Relaxed structures from a DFT study of the C54 TiSi2(001) / 2.6 O atoms per nm² / bcc Mo(110) junction

They can include metastable forms and reference structures, such as a clean host or a free molecule. Learned potentials proposed many of the starting structures, and made any amorphous part.

The stack (Mo55O2Si38Ti19), relaxed in r2SCAN under constraints:
114
Lattice="8.2254 0 0 0.3277 9.4739 0 0 0 33" pbc="T T F"
Si 0.713 1.214 6.5
Si 3.481 1.155 6.5
Ti 6.21 1.184 6.507
Si 7.676 3.523 6.5
Ti 2.179 3.553 6.507
Si 4.908 3.582 6.5
Si 3.645 5.892 6.5
Ti 6.374 5.921 6.507
Si 0.877 5.951 6.5
Ti 2.343 8.29 6.507
Si 5.072 8.319 6.5
Si 7.84 8.26 6.5
Ti 0 0 8.623
Si 2.729 0.03 8.63
Si 1.466 2.339 8.63
Ti 4.195 2.368 8.623
Si 6.923 2.398 8.63
Ti 0.164 4.737 8.623
Si 5.661 4.707 8.63
Si 2.893 4.767 8.63
Si 1.63 7.076 8.63
Ti 4.359 7.105 8.623
Si 7.087 7.135 8.63
Si 5.824 9.444 8.63
Si 5.586 2.339 10.743
Si 2.809 2.363 10.73
Si 6.823 0.013 10.834
Ti 8.302 2.351 10.808
Si 1.537 4.704 10.785
Ti 4.282 4.763 10.767
Si 7.005 4.82 10.756
Ti 0.25 7.118 10.79
Si 5.749 7.104 10.826
Si 2.965 7.15 10.772
Si 1.706 9.414 10.785
Ti 4.424 9.463 10.793
Si 4.861 1.267 12.808
Si 3.546 3.462 12.752
Ti 2.033 1.198 12.884
Si 0.886 3.588 12.909
Ti 6.317 3.6 12.897
Ti 2.339 5.874 12.915
Si 7.833 5.906 12.879
Si 4.98 5.984 12.943
Si 7.585 1.106 12.991
Si 1.016 8.307 12.97
Si 3.638 8.259 12.964
Ti 6.433 8.292 13.061
O 6.462 3.661 14.814
Ti 5.972 1.716 15.012
Ti 2.489 3.155 15.016
Si 0.925 5.413 15.048
Ti 6.518 5.726 14.983
Si 8.095 7.97 15.137
Si 2.302 0.052 15.19
Si 0.376 1.571 15.224
Si 3.78 5.603 15.208
Si 4.812 8.128 15.172
O 4.187 2.207 15.532
Mo 7.718 3.847 16.612
Mo 3.891 0.642 17.107
Mo 3.225 7.509 17.138
Mo 1.107 9.133 17.142
Mo 4.6 3.286 17.22
Mo 2.324 4.916 17.233
Mo 8.383 6.565 17.225
Mo 6.325 8.36 17.154
Mo 1.589 2.267 17.347
Mo 5.326 5.794 17.293
Mo 6.945 1.385 17.354
Mo 2.29 0.15 19.397
Mo 5.293 1.047 19.401
Mo 0.117 1.897 19.431
Mo 3.161 2.77 19.401
Mo 6.156 3.622 19.373
Mo 0.913 4.474 19.41
Mo 3.932 5.363 19.44
Mo 6.965 6.166 19.395
Mo 1.761 7.062 19.401
Mo 4.764 7.955 19.365
Mo 7.796 8.735 19.427
Mo 3.787 0.602 21.609
Mo 6.807 1.453 21.624
Mo 1.607 2.316 21.627
Mo 4.633 3.189 21.615
Mo 7.64 4.04 21.616
Mo 2.434 4.903 21.618
Mo 5.455 5.776 21.613
Mo 0.258 6.623 21.624
Mo 3.269 7.496 21.612
Mo 6.299 8.345 21.603
Mo 1.092 9.212 21.613
Mo 2.278 0.167 23.836
Mo 5.299 1.029 23.836
Mo 0.094 1.89 23.836
Mo 3.115 2.751 23.836
Mo 6.136 3.612 23.836
Mo 0.931 4.474 23.836
Mo 3.952 5.335 23.836
Mo 6.973 6.196 23.836
Mo 1.769 7.057 23.836
Mo 4.789 7.919 23.836
Mo 7.81 8.78 23.836
Mo 3.788 0.598 26.053
Mo 6.809 1.459 26.053
Mo 1.605 2.32 26.053
Mo 4.625 3.182 26.053
Mo 7.646 4.043 26.053
Mo 2.442 4.904 26.053
Mo 5.463 5.766 26.053
Mo 0.258 6.627 26.053
Mo 3.279 7.488 26.053
Mo 6.3 8.349 26.053
Mo 1.095 9.211 26.053

The stack (Mo55O2Si40Ti20), relaxed in r2SCAN under constraints:
117
Lattice="8.2254 0 0 0.3277 9.4739 0 0 0 33" pbc="T T F"
Si 0.713 1.214 6.5
Si 3.481 1.155 6.5
Ti 6.21 1.184 6.507
Si 7.676 3.523 6.5
Ti 2.179 3.553 6.507
Si 4.908 3.582 6.5
Si 3.645 5.892 6.5
Ti 6.374 5.921 6.507
Si 0.877 5.951 6.5
Ti 2.343 8.29 6.507
Si 5.072 8.319 6.5
Si 7.84 8.26 6.5
Ti 0 0 8.623
Si 2.729 0.03 8.63
Si 1.466 2.339 8.63
Ti 4.195 2.368 8.623
Si 6.923 2.398 8.63
Ti 0.164 4.737 8.623
Si 5.661 4.707 8.63
Si 2.893 4.767 8.63
Si 1.63 7.076 8.63
Ti 4.359 7.105 8.623
Si 7.087 7.135 8.63
Si 5.824 9.444 8.63
Si 5.566 2.324 10.705
Si 7.002 4.79 10.693
Si 6.856 0.042 10.838
Si 2.785 2.37 10.769
Ti 8.306 2.397 10.806
Si 1.571 4.684 10.839
Ti 4.292 4.736 10.791
Ti 0.264 7.111 10.792
Si 2.948 7.12 10.814
Si 5.77 7.097 10.793
Si 1.743 9.462 10.778
Ti 4.431 9.452 10.783
Si 4.845 1.225 12.781
Si 3.299 3.531 12.821
Ti 6.31 3.545 12.761
Si 7.783 5.728 12.811
Si 5.006 6.089 12.884
Si 3.706 8.201 12.945
Si 0.963 8.454 12.902
Ti 2.172 1.163 13.017
Si 7.619 1.154 13.004
Ti 6.448 8.287 13.011
Si 0.801 3.537 13.092
Ti 2.258 5.935 13.131
O 5.634 3.677 14.53
Si 8.345 7.112 14.729
Ti 6.037 1.65 14.946
Si 4.099 0.039 14.99
Ti 6.387 5.416 15.013
Ti 2.243 8.288 15.183
Ti 3.803 3.665 15.379
Si 0.238 3.217 15.492
Si 2.183 1.496 15.632
Si 1.604 5.341 15.618
Si 4.047 6.331 15.608
Si 6.232 8.018 15.597
Si 7.969 0.208 15.731
O 5.293 2.641 16.515
Mo 7.179 2.314 17.544
Mo 8.001 4.943 17.512
Mo 0.583 7.497 17.465
Mo 3.667 8.391 17.53
Mo 4.114 1.431 17.594
Mo 1.934 3.225 17.57
Mo 1.157 0.593 17.733
Mo 4.948 4.215 17.732
Mo 2.801 5.814 17.716
Mo 5.79 6.653 17.669
Mo 6.705 9.219 17.707
Mo 2.63 1.056 19.837
Mo 5.64 1.931 19.831
Mo 0.43 2.796 19.802
Mo 3.457 3.629 19.825
Mo 6.493 4.49 19.811
Mo 1.256 5.371 19.812
Mo 7.333 7.077 19.81
Mo 2.106 7.942 19.805
Mo 5.109 8.822 19.832
Mo 7.819 0.191 19.856
Mo 4.294 6.273 19.879
Mo 1.112 0.633 22.042
Mo 4.129 1.5 22.048
Mo 7.149 2.356 22.038
Mo 1.942 3.221 22.036
Mo 4.971 4.084 22.045
Mo 7.991 4.943 22.033
Mo 2.783 5.802 22.04
Mo 5.811 6.661 22.036
Mo 0.603 7.522 22.04
Mo 6.644 9.247 22.034
Mo 3.617 8.396 22.052
Mo 7.826 0.204 24.262
Mo 2.621 1.065 24.262
Mo 5.642 1.926 24.262
Mo 0.438 2.788 24.262
Mo 3.459 3.649 24.262
Mo 6.479 4.51 24.262
Mo 1.275 5.372 24.262
Mo 4.296 6.233 24.262
Mo 7.317 7.094 24.262
Mo 2.112 7.955 24.262
Mo 5.133 8.817 24.262
Mo 1.111 0.635 26.479
Mo 4.132 1.496 26.479
Mo 7.153 2.357 26.479
Mo 1.948 3.218 26.479
Mo 4.969 4.08 26.479
Mo 7.99 4.941 26.479
Mo 2.785 5.802 26.479
Mo 5.806 6.663 26.479
Mo 0.602 7.525 26.479
Mo 3.622 8.386 26.479
Mo 6.643 9.247 26.479

The stack (Mo55O2Si40Ti20), relaxed in r2SCAN under constraints:
117
Lattice="8.2254 0 0 0.3277 9.4739 0 0 0 33" pbc="T T F"
Si 0.713 1.214 6.5
Si 3.481 1.155 6.5
Ti 6.21 1.184 6.507
Si 7.676 3.523 6.5
Ti 2.179 3.553 6.507
Si 4.908 3.582 6.5
Si 3.645 5.892 6.5
Ti 6.374 5.921 6.507
Si 0.877 5.951 6.5
Ti 2.343 8.29 6.507
Si 5.072 8.319 6.5
Si 7.84 8.26 6.5
Ti 0 0 8.623
Si 2.729 0.03 8.63
Si 1.466 2.339 8.63
Ti 4.195 2.368 8.623
Si 6.923 2.398 8.63
Ti 0.164 4.737 8.623
Si 5.661 4.707 8.63
Si 2.893 4.767 8.63
Si 1.63 7.076 8.63
Ti 4.359 7.105 8.623
Si 7.087 7.135 8.63
Si 5.824 9.444 8.63
Si 1.416 0.045 10.686
Ti 0.101 2.403 10.739
Ti 4.131 0.008 10.785
Si 6.836 0.01 10.784
Si 5.605 2.34 10.807
Si 2.82 2.439 10.785
Si 1.561 4.698 10.786
Ti 4.268 4.737 10.776
Si 6.98 4.765 10.816
Si 5.745 7.04 10.803
Si 2.953 7.124 10.795
Ti 8.441 7.068 10.771
Si 1.11 8.335 12.654
Si 7.618 1.264 12.775
Ti 2.154 1.147 12.866
Si 3.596 3.508 12.926
Si 0.802 3.591 12.918
Si 4.903 5.949 12.932
Si 3.771 8.209 12.902
Si 4.838 1.211 12.956
Ti 6.283 3.554 13.03
Si 7.7 5.847 12.978
Ti 2.178 5.916 12.981
Ti 6.453 8.272 13.017
O 7.841 8.707 14.546
Si 0.756 1.504 14.803
Ti 2.14 8.331 14.907
Ti 6.414 1.058 14.967
Si 3.537 1.189 15.13
Ti 2.256 3.569 15.078
Ti 6.146 5.667 15.111
Si 3.526 6.045 15.171
Si 4.744 8.341 15.227
Si 4.938 3.354 15.291
Si 0.876 5.889 15.323
Si 7.831 3.64 15.365
Si 6.995 7.903 15.758
O 1.055 0.087 16.243
Mo 0.404 1.734 17.297
Mo 3.149 9.22 17.346
Mo 3.534 2.393 17.417
Mo 6.485 3.256 17.444
Mo 4.367 4.946 17.351
Mo 2.288 6.629 17.448
Mo 5.693 0.57 17.451
Mo 1.278 4.167 17.495
Mo 7.456 5.889 17.453
Mo 5.258 7.485 17.6
Mo 8.46 8.47 17.609
Mo 7.231 1.098 19.63
Mo 2.022 1.952 19.606
Mo 4.22 0.249 19.669
Mo 5.036 2.81 19.654
Mo 8.058 3.691 19.663
Mo 2.867 4.527 19.662
Mo 5.897 5.365 19.681
Mo 0.691 6.269 19.695
Mo 3.715 7.107 19.677
Mo 6.737 7.976 19.702
Mo 1.564 8.854 19.705
Mo 5.732 0.667 21.879
Mo 0.527 1.534 21.869
Mo 3.544 2.387 21.871
Mo 6.566 3.24 21.878
Mo 1.365 4.101 21.871
Mo 4.384 4.965 21.879
Mo 7.406 5.831 21.885
Mo 2.206 6.686 21.88
Mo 5.226 7.55 21.882
Mo 8.247 8.43 21.901
Mo 3.046 9.281 21.878
Mo 4.219 0.232 24.099
Mo 7.239 1.093 24.099
Mo 2.035 1.954 24.099
Mo 5.056 2.816 24.099
Mo 8.077 3.677 24.099
Mo 2.872 4.538 24.099
Mo 5.893 5.4 24.099
Mo 0.688 6.261 24.099
Mo 3.709 7.122 24.099
Mo 6.73 7.983 24.099
Mo 1.525 8.845 24.099
Mo 5.729 0.663 26.316
Mo 0.524 1.524 26.316
Mo 3.545 2.385 26.316
Mo 6.566 3.246 26.316
Mo 1.362 4.108 26.316
Mo 4.382 4.969 26.316
Mo 7.403 5.83 26.316
Mo 2.199 6.691 26.316
Mo 5.22 7.553 26.316
Mo 8.24 8.414 26.316
Mo 3.036 9.275 26.316

The stack (Mo55O2Si40Ti20), relaxed in r2SCAN under constraints:
117
Lattice="8.2254 0 0 0.3277 9.4739 0 0 0 33" pbc="T T F"
Si 0.713 1.214 6.5
Si 3.481 1.155 6.5
Ti 6.21 1.184 6.507
Si 7.676 3.523 6.5
Ti 2.179 3.553 6.507
Si 4.908 3.582 6.5
Si 3.645 5.892 6.5
Ti 6.374 5.921 6.507
Si 0.877 5.951 6.5
Ti 2.343 8.29 6.507
Si 5.072 8.319 6.5
Si 7.84 8.26 6.5
Ti 0 0 8.623
Si 2.729 0.03 8.63
Si 1.466 2.339 8.63
Ti 4.195 2.368 8.623
Si 6.923 2.398 8.63
Ti 0.164 4.737 8.623
Si 5.661 4.707 8.63
Si 2.893 4.767 8.63
Si 1.63 7.076 8.63
Ti 4.359 7.105 8.623
Si 7.087 7.135 8.63
Si 5.824 9.444 8.63
Si 2.756 2.323 10.705
Si 5.563 2.327 10.744
Si 6.972 4.73 10.728
Si 1.407 0.01 10.765
Si 6.866 0.048 10.842
Si 1.554 4.681 10.845
Ti 4.28 4.753 10.762
Ti 0.262 7.104 10.789
Si 5.766 7.072 10.785
Si 2.965 7.158 10.762
Ti 4.448 9.448 10.799
Ti 8.294 2.39 10.874
Si 3.525 3.334 12.643
Si 7.699 5.743 12.782
Si 4.879 1.183 12.861
Ti 6.25 3.539 12.891
Si 5.002 6.06 12.904
Si 3.726 8.184 12.95
Si 0.97 8.477 12.852
Ti 2.168 1.164 12.983
Ti 2.259 6.016 12.976
Ti 6.445 8.252 12.984
Si 7.551 1.109 13.098
Si 0.727 3.327 13.364
O 1.832 4.611 14.368
Si 8.237 7.275 14.653
O 5.577 3.632 14.797
Si 4.008 0.125 15.015
Ti 6.432 5.412 15.053
Ti 5.964 1.677 15.162
Ti 3.635 3.768 15.194
Ti 2.219 8.233 15.174
Si 2.103 1.564 15.575
Si 4.067 6.376 15.63
Si 6.111 8.016 15.594
Si 7.932 0.158 15.75
Si 8.265 3.052 15.681
Si 1.27 5.514 15.72
Mo 4.114 1.467 17.448
Mo 0.538 7.48 17.515
Mo 3.655 8.35 17.517
Mo 1.924 3.17 17.564
Mo 4.962 4.017 17.58
Mo 7.959 4.852 17.572
Mo 2.765 5.744 17.635
Mo 5.772 6.564 17.645
Mo 1.136 0.554 17.712
Mo 7.124 2.245 17.68
Mo 6.647 9.196 17.695
Mo 2.62 0.998 19.803
Mo 5.605 1.851 19.806
Mo 0.416 2.72 19.827
Mo 3.449 3.569 19.766
Mo 6.441 4.415 19.79
Mo 1.235 5.303 19.802
Mo 4.271 6.173 19.815
Mo 7.305 7.007 19.797
Mo 2.085 7.875 19.768
Mo 5.08 8.759 19.801
Mo 7.806 0.12 19.851
Mo 1.096 0.553 22.019
Mo 4.103 1.43 22.016
Mo 7.123 2.281 22.019
Mo 1.921 3.148 22.01
Mo 4.94 4.006 22.016
Mo 7.958 4.87 22.014
Mo 2.756 5.728 22.011
Mo 5.778 6.588 22.01
Mo 0.575 7.445 22.017
Mo 3.592 8.315 22.021
Mo 6.615 9.17 22.015
Mo 7.799 0.13 24.238
Mo 2.594 0.991 24.238
Mo 5.615 1.852 24.238
Mo 0.41 2.714 24.238
Mo 3.431 3.575 24.238
Mo 6.452 4.436 24.238
Mo 1.248 5.298 24.238
Mo 4.268 6.159 24.238
Mo 7.289 7.02 24.238
Mo 2.085 7.881 24.238
Mo 5.106 8.743 24.238
Mo 1.084 0.561 26.455
Mo 4.105 1.422 26.455
Mo 7.125 2.283 26.455
Mo 1.921 3.144 26.455
Mo 4.942 4.006 26.455
Mo 7.963 4.867 26.455
Mo 2.758 5.728 26.455
Mo 5.779 6.589 26.455
Mo 0.574 7.451 26.455
Mo 3.595 8.312 26.455
Mo 6.616 9.173 26.455

The stack (Mo55O2Si38Ti19), relaxed in r2SCAN under constraints:
114
Lattice="8.2254 0 0 0.3277 9.4739 0 0 0 33" pbc="T T F"
Si 0.713 1.214 6.5
Si 3.481 1.155 6.5
Ti 6.21 1.184 6.507
Si 7.676 3.523 6.5
Ti 2.179 3.553 6.507
Si 4.908 3.582 6.5
Si 3.645 5.892 6.5
Ti 6.374 5.921 6.507
Si 0.877 5.951 6.5
Ti 2.343 8.29 6.507
Si 5.072 8.319 6.5
Si 7.84 8.26 6.5
Ti 0 0 8.623
Si 2.729 0.03 8.63
Si 1.466 2.339 8.63
Ti 4.195 2.368 8.623
Si 6.923 2.398 8.63
Ti 0.164 4.737 8.623
Si 5.661 4.707 8.63
Si 2.893 4.767 8.63
Si 1.63 7.076 8.63
Ti 4.359 7.105 8.623
Si 7.087 7.135 8.63
Si 5.824 9.444 8.63
Si 7.007 4.742 10.75
Si 1.596 4.834 10.684
Ti 4.112 0.001 10.781
Si 6.806 0.009 10.79
Si 5.569 2.285 10.795
Ti 8.283 2.333 10.751
Si 2.808 2.388 10.788
Ti 4.29 4.726 10.828
Si 5.742 7.065 10.846
Ti 0.267 7.155 10.797
Si 2.984 7.172 10.807
Si 1.716 9.454 10.794
Si 0.964 3.661 12.601
Si 7.78 5.878 12.766
Si 7.445 1.089 12.875
Ti 6.301 3.521 12.922
Ti 2.271 5.922 12.914
Si 3.722 8.3 12.922
Ti 2.044 1.241 12.999
Si 4.809 1.17 12.967
Si 3.569 3.47 12.987
Si 5.069 5.881 13.007
Si 0.93 8.419 12.991
Ti 6.482 8.232 13.053
Ti 1.66 3.404 14.935
O 1.802 1.403 14.988
O 7.733 3.51 14.975
Ti 6.865 5.42 15.015
Si 6.544 2.185 15.121
Si 4.659 7.059 15.147
Ti 2.482 8.829 15.08
Si 5.045 0.082 15.211
Si 4.598 3.869 15.151
Si 8.09 7.854 15.255
Si 1.895 6.081 15.394
Mo 6.867 0.677 17.126
Mo 1.703 1.503 17.134
Mo 4.739 2.378 17.191
Mo 7.76 3.325 17.206
Mo 2.581 4.159 17.244
Mo 6.335 7.596 17.192
Mo 5.494 5.054 17.273
Mo 0.306 5.872 17.294
Mo 3.362 6.766 17.328
Mo 1.14 8.427 17.329
Mo 4.148 9.294 17.315
Mo 5.391 0.267 19.439
Mo 0.17 1.135 19.394
Mo 3.176 1.984 19.418
Mo 6.212 2.85 19.389
Mo 1.004 3.7 19.407
Mo 4.021 4.559 19.447
Mo 7.03 5.439 19.455
Mo 1.825 6.291 19.486
Mo 4.868 7.171 19.479
Mo 7.859 8.032 19.452
Mo 2.666 8.896 19.502
Mo 6.877 0.712 21.643
Mo 1.667 1.572 21.649
Mo 4.698 2.415 21.643
Mo 7.719 3.28 21.643
Mo 5.533 4.993 21.646
Mo 2.514 4.135 21.656
Mo 0.322 5.859 21.656
Mo 3.347 6.725 21.666
Mo 6.367 7.593 21.659
Mo 1.158 8.46 21.665
Mo 4.183 9.323 21.66
Mo 5.366 0.268 23.875
Mo 0.162 1.129 23.875
Mo 3.183 1.99 23.875
Mo 6.203 2.852 23.875
Mo 0.999 3.713 23.875
Mo 4.02 4.574 23.875
Mo 7.041 5.436 23.875
Mo 1.836 6.297 23.875
Mo 4.857 7.158 23.875
Mo 7.878 8.019 23.875
Mo 2.673 8.881 23.875
Mo 6.877 0.699 26.092
Mo 1.672 1.56 26.092
Mo 4.693 2.421 26.092
Mo 7.714 3.282 26.092
Mo 2.509 4.144 26.092
Mo 5.53 5.005 26.092
Mo 0.326 5.866 26.092
Mo 3.346 6.727 26.092
Mo 6.367 7.589 26.092
Mo 1.163 8.45 26.092
Mo 4.184 9.311 26.092

The stack (Mo53O2Si40Ti20), relaxed in r2SCAN under constraints:
115
Lattice="8.2254 0 0 0.3277 9.4739 0 0 0 33" pbc="T T F"
Si 0.713 1.214 6.5
Si 3.481 1.155 6.5
Ti 6.21 1.184 6.507
Si 7.676 3.523 6.5
Ti 2.179 3.553 6.507
Si 4.908 3.582 6.5
Si 3.645 5.892 6.5
Ti 6.374 5.921 6.507
Si 0.877 5.951 6.5
Ti 2.343 8.29 6.507
Si 5.072 8.319 6.5
Si 7.84 8.26 6.5
Ti 0 0 8.623
Si 2.729 0.03 8.63
Si 1.466 2.339 8.63
Ti 4.195 2.368 8.623
Si 6.923 2.398 8.63
Ti 0.164 4.737 8.623
Si 5.661 4.707 8.63
Si 2.893 4.767 8.63
Si 1.63 7.076 8.63
Ti 4.359 7.105 8.623
Si 7.087 7.135 8.63
Si 5.824 9.444 8.63
Ti 8.306 2.369 10.746
Ti 4.128 0.02 10.757
Si 6.837 0.036 10.776
Si 5.589 2.343 10.793
Si 2.807 2.414 10.759
Si 1.54 4.694 10.775
Ti 4.285 4.77 10.832
Si 6.981 4.771 10.804
Si 5.743 7.063 10.793
Ti 8.46 7.091 10.794
Si 2.979 7.151 10.767
Si 1.727 9.451 10.755
Si 3.796 8.254 12.805
Si 7.661 1.131 12.853
Ti 2.149 1.183 12.896
Si 4.848 1.204 12.917
Si 3.547 3.499 12.9
Si 0.721 3.599 12.855
Ti 2.235 5.902 12.878
Si 1.004 8.325 12.871
Ti 6.484 8.293 12.934
Ti 6.271 3.531 12.98
Si 7.702 5.884 12.991
Si 4.993 6.016 13.102
Ti 2.536 8.121 14.938
Ti 6.403 1.359 14.997
Ti 2.012 3.411 14.968
Si 3.542 5.458 15.028
Si 0.84 5.844 15.03
Si 8.085 8.222 15.038
Si 0.802 0.961 15.058
Si 3.405 1.108 15.194
Si 7.567 3.695 15.211
Si 4.68 3.314 15.251
Si 5.626 8.622 15.326
Ti 6.406 6.081 15.466
O 3.247 6.673 16.175
Mo 8.107 2.031 17.208
O 5.528 5.893 17.233
Mo 1.375 7.216 17.228
Mo 2.014 0.349 17.287
Mo 5.037 1.092 17.252
Mo 3.03 2.953 17.306
Mo 5.985 3.826 17.322
Mo 0.698 4.587 17.251
Mo 4.497 7.841 17.318
Mo 7.474 8.89 17.349
Mo 5.271 5.888 19.305
Mo 2.238 5.058 19.425
Mo 8.251 6.749 19.436
Mo 3.57 0.702 19.45
Mo 6.591 1.605 19.451
Mo 1.41 2.462 19.451
Mo 4.41 3.32 19.457
Mo 7.473 4.167 19.468
Mo 3.017 7.614 19.493
Mo 6.085 8.476 19.491
Mo 0.848 9.36 19.456
Mo 0.731 4.608 21.648
Mo 3.74 5.459 21.647
Mo 6.74 6.321 21.641
Mo 1.532 7.189 21.649
Mo 2.053 0.302 21.656
Mo 5.077 1.16 21.656
Mo 8.11 2.02 21.657
Mo 2.902 2.877 21.651
Mo 5.923 3.753 21.657
Mo 4.561 8.03 21.668
Mo 7.585 8.917 21.667
Mo 3.571 0.729 23.873
Mo 6.592 1.59 23.873
Mo 1.388 2.452 23.873
Mo 4.409 3.313 23.873
Mo 7.429 4.174 23.873
Mo 2.225 5.036 23.873
Mo 5.246 5.897 23.873
Mo 8.267 6.758 23.873
Mo 3.062 7.619 23.873
Mo 6.083 8.481 23.873
Mo 0.878 9.342 23.873
Mo 2.061 0.299 26.09
Mo 5.082 1.16 26.09
Mo 8.103 2.021 26.09
Mo 2.898 2.882 26.09
Mo 5.919 3.744 26.09
Mo 0.714 4.605 26.09
Mo 3.735 5.466 26.09
Mo 6.756 6.327 26.09
Mo 1.552 7.189 26.09
Mo 4.572 8.05 26.09
Mo 7.593 8.911 26.09

The stack (Mo54O2Si40Ti20), relaxed in r2SCAN under constraints:
116
Lattice="8.2254 0 0 0.3277 9.4739 0 0 0 33" pbc="T T F"
Si 0.713 1.214 6.5
Si 3.481 1.155 6.5
Ti 6.21 1.184 6.507
Si 7.676 3.523 6.5
Ti 2.179 3.553 6.507
Si 4.908 3.582 6.5
Si 3.645 5.892 6.5
Ti 6.374 5.921 6.507
Si 0.877 5.951 6.5
Ti 2.343 8.29 6.507
Si 5.072 8.319 6.5
Si 7.84 8.26 6.5
Ti 0 0 8.623
Si 2.729 0.03 8.63
Si 1.466 2.339 8.63
Ti 4.195 2.368 8.623
Si 6.923 2.398 8.63
Ti 0.164 4.737 8.623
Si 5.661 4.707 8.63
Si 2.893 4.767 8.63
Si 1.63 7.076 8.63
Ti 4.359 7.105 8.623
Si 7.087 7.135 8.63
Si 5.824 9.444 8.63
Ti 4.11 0 10.791
Si 6.832 0.03 10.799
Si 5.568 2.325 10.774
Si 2.806 2.39 10.777
Ti 8.298 2.354 10.779
Si 1.56 4.703 10.769
Ti 4.282 4.744 10.754
Si 7.002 4.773 10.77
Ti 0.253 7.103 10.764
Si 5.757 7.084 10.785
Si 2.979 7.155 10.796
Si 1.717 9.429 10.791
Si 3.573 3.48 12.828
Si 7.587 1.134 12.94
Si 4.801 1.259 12.911
Ti 6.309 3.544 12.878
Si 0.788 3.568 12.876
Ti 2.277 5.924 12.915
Si 5.052 5.902 12.91
Si 7.807 5.895 12.866
Si 0.917 8.32 12.914
Si 3.738 8.26 12.92
Ti 2.087 1.167 12.951
Ti 6.433 8.291 12.973
Si 7.696 3.37 14.979
Ti 2.219 3.624 14.983
Ti 6.538 5.883 14.997
Si 3.925 6.221 15.025
Ti 2.273 8.167 15.039
Ti 6.092 1.286 15.08
Si 0.896 5.892 15.086
Si 7.87 8.358 15.149
Si 0.642 1.154 15.174
Si 3.098 1.086 15.333
Si 5.294 8.364 15.343
O 3.653 4.69 15.705
O 5.999 4.658 16.491
Mo 8.15 4.535 17.192
Mo 7.429 1.913 17.347
Mo 0.688 7.172 17.32
Mo 1.313 0.196 17.446
Mo 4.393 1.075 17.41
Mo 2.778 5.443 17.421
Mo 3.747 7.977 17.371
Mo 2.115 2.725 17.468
Mo 6.81 8.846 17.452
Si 5.325 3.451 17.562
Mo 5.838 6.38 17.569
Mo 2.812 0.627 19.621
Mo 5.844 1.519 19.608
Mo 0.609 2.394 19.586
Mo 3.646 3.229 19.564
Mo 6.673 4.096 19.635
Mo 1.404 4.971 19.58
Mo 4.41 5.811 19.574
Mo 7.459 6.665 19.593
Mo 2.239 7.546 19.618
Mo 8.322 9.256 19.627
Mo 5.26 8.447 19.664
Mo 1.278 0.232 21.816
Mo 4.295 1.101 21.84
Mo 7.33 1.943 21.829
Mo 2.118 2.809 21.801
Mo 5.131 3.67 21.822
Mo 8.159 4.527 21.829
Mo 2.94 5.387 21.812
Mo 5.966 6.253 21.825
Mo 0.759 7.112 21.822
Mo 3.783 7.964 21.821
Mo 6.803 8.84 21.812
Mo 2.782 0.655 24.04
Mo 5.803 1.516 24.04
Mo 0.598 2.378 24.04
Mo 3.619 3.239 24.04
Mo 6.64 4.1 24.04
Mo 1.435 4.961 24.04
Mo 4.456 5.823 24.04
Mo 7.477 6.684 24.04
Mo 2.273 7.545 24.04
Mo 5.293 8.406 24.04
Mo 8.314 9.268 24.04
Mo 1.272 0.224 26.257
Mo 4.292 1.086 26.257
Mo 7.313 1.947 26.257
Mo 2.109 2.808 26.257
Mo 5.13 3.669 26.257
Mo 8.15 4.531 26.257
Mo 2.946 5.392 26.257
Mo 5.967 6.253 26.257
Mo 0.762 7.114 26.257
Mo 3.783 7.976 26.257
Mo 6.804 8.837 26.257

One of the parted halves (OSi32Ti16), relaxed in r2SCAN with the first 24 atoms held:
49
Lattice="8.2254 0 0 0.3277 9.4739 0 0 0 33" pbc="T T F"
Si 0.713 1.214 6.5
Si 3.481 1.155 6.5
Ti 6.21 1.184 6.507
Si 7.676 3.523 6.5
Ti 2.179 3.553 6.507
Si 4.908 3.582 6.5
Si 3.645 5.892 6.5
Ti 6.374 5.921 6.507
Si 0.877 5.951 6.5
Ti 2.343 8.29 6.507
Si 5.072 8.319 6.5
Si 7.84 8.26 6.5
Ti 0 0 8.623
Si 2.729 0.03 8.63
Si 1.466 2.339 8.63
Ti 4.195 2.368 8.623
Si 6.923 2.398 8.63
Ti 0.164 4.737 8.623
Si 5.661 4.707 8.63
Si 2.893 4.767 8.63
Si 1.63 7.076 8.63
Ti 4.359 7.105 8.623
Si 7.087 7.135 8.63
Si 5.824 9.444 8.63
Si 6.883 0.065 10.802
Si 2.82 2.353 10.755
Si 5.553 2.38 10.778
Ti 8.298 2.373 10.753
Si 1.512 4.674 10.802
Ti 4.273 4.742 10.845
Si 7.006 4.777 10.755
Ti 0.25 7.112 10.829
Si 2.983 7.129 10.77
Si 5.74 7.084 10.769
Si 1.716 9.439 10.76
Ti 4.446 9.462 10.826
Si 5.102 1.201 12.843
Si 3.236 3.505 12.841
Ti 2.16 1.159 12.874
Ti 6.32 3.577 12.872
Si 7.801 5.683 12.888
Ti 2.238 5.91 12.876
Si 5.155 6.074 12.908
Si 3.635 8.111 12.905
Ti 6.516 8.296 12.874
Si 0.978 8.526 12.903
Si 7.684 1.285 13.014
Si 0.734 3.414 13.015
O 4.031 2.241 13.793
